Relaxed surfaces of Sn2Sb2Se5 (Pnma)

Miller indices refer to the conventional cell with roughly a = 20.7 Å, b = 4.1 Å, c = 12.1 Å. A slab's termination, or an adsorbate's site, needn't be the most stable one. Unless it was free, the lattice is the bulk crystal's, which may come from another functional.

A (301) slab (16 Sb, 40 Se and 16 Sn atoms), relaxed in r2SCAN with the first 23 atoms held:
72
Lattice="4.08 0 0 0 41.9201 0 0 0 26.1311" pbc="T T F"
Se 3.06 6.045 10.844
Se 1.02 17.076 11.095
Sn 1.02 13.407 11.356
Se 3.06 20.26 11.564
Se 1.02 11.113 12.726
Sn 3.06 17.965 12.935
Se 3.06 14.297 13.196
Se 1.02 25.328 13.446
Sn 1.02 0.809 13.562
Sn 1.02 21.896 13.635
Sb 1.02 33.861 13.711
Sn 1.02 38.467 13.727
Se 3.06 32.111 13.798
Se 3.06 3.42 13.947
Sb 1.02 5.494 13.851
Se 3.06 36.428 13.873
Se 3.06 40.82 13.983
Se 3.06 7.524 14.075
Se 3.06 28.573 14.127
Sb 3.06 12.064 14.572
Se 1.02 19.36 14.847
Sb 3.06 26.125 15.006
Sb 1.02 15.719 15.341
Se 3.06 4.65 7.095
Se 1.02 14.885 7.369
Sn 1.02 12.012 7.509
Sb 1.02 23.342 7.616
Sn 1.02 28.003 7.556
Sn 1.02 32.347 7.64
Se 3.06 21.638 7.71
Se 3.06 25.959 7.757
Se 3.06 30.347 7.843
Se 3.06 34.778 7.941
Sb 1.02 36.929 7.96
Se 3.06 18.051 8.058
Se 3.06 38.911 8.07
Sb 3.06 2.515 8.384
Se 1.02 8.577 8.542
Sb 1.02 5.797 9.018
Sb 3.06 15.636 9.008
Se 3.06 11.958 9.299
Sb 1.02 19.276 9.708
Se 1.02 3.044 10.084
Se 1.02 23.855 10.189
Se 1.02 28.01 10.236
Se 1.02 32.409 10.334
Sn 3.06 8.995 10.381
Sb 3.06 25.827 10.352
Se 1.02 36.774 10.522
Se 1.02 41.183 10.456
Sn 3.06 30.311 10.599
Sn 3.06 34.66 10.614
Sb 3.06 39.464 10.633
Se 3.06 22.609 15.583
Sb 1.02 29.905 15.717
Se 1.02 13.29 16.204
Se 1.02 34.318 16.273
Se 1.02 0.986 16.362
Se 1.02 38.409 16.398
Se 1.02 5.414 16.481
Sb 3.06 36.328 16.457
Sn 3.06 3.452 16.626
Sb 3.06 8.054 16.622
Se 1.02 9.761 16.557
Sn 3.06 41.037 16.702
Se 3.06 16.505 16.92
Sn 3.06 19.755 16.874
Se 1.02 27.682 17.214
Sn 1.02 23.185 17.518
Se 3.06 30.869 17.476
Se 1.02 20.936 18.629
Sn 3.06 28.651 18.855
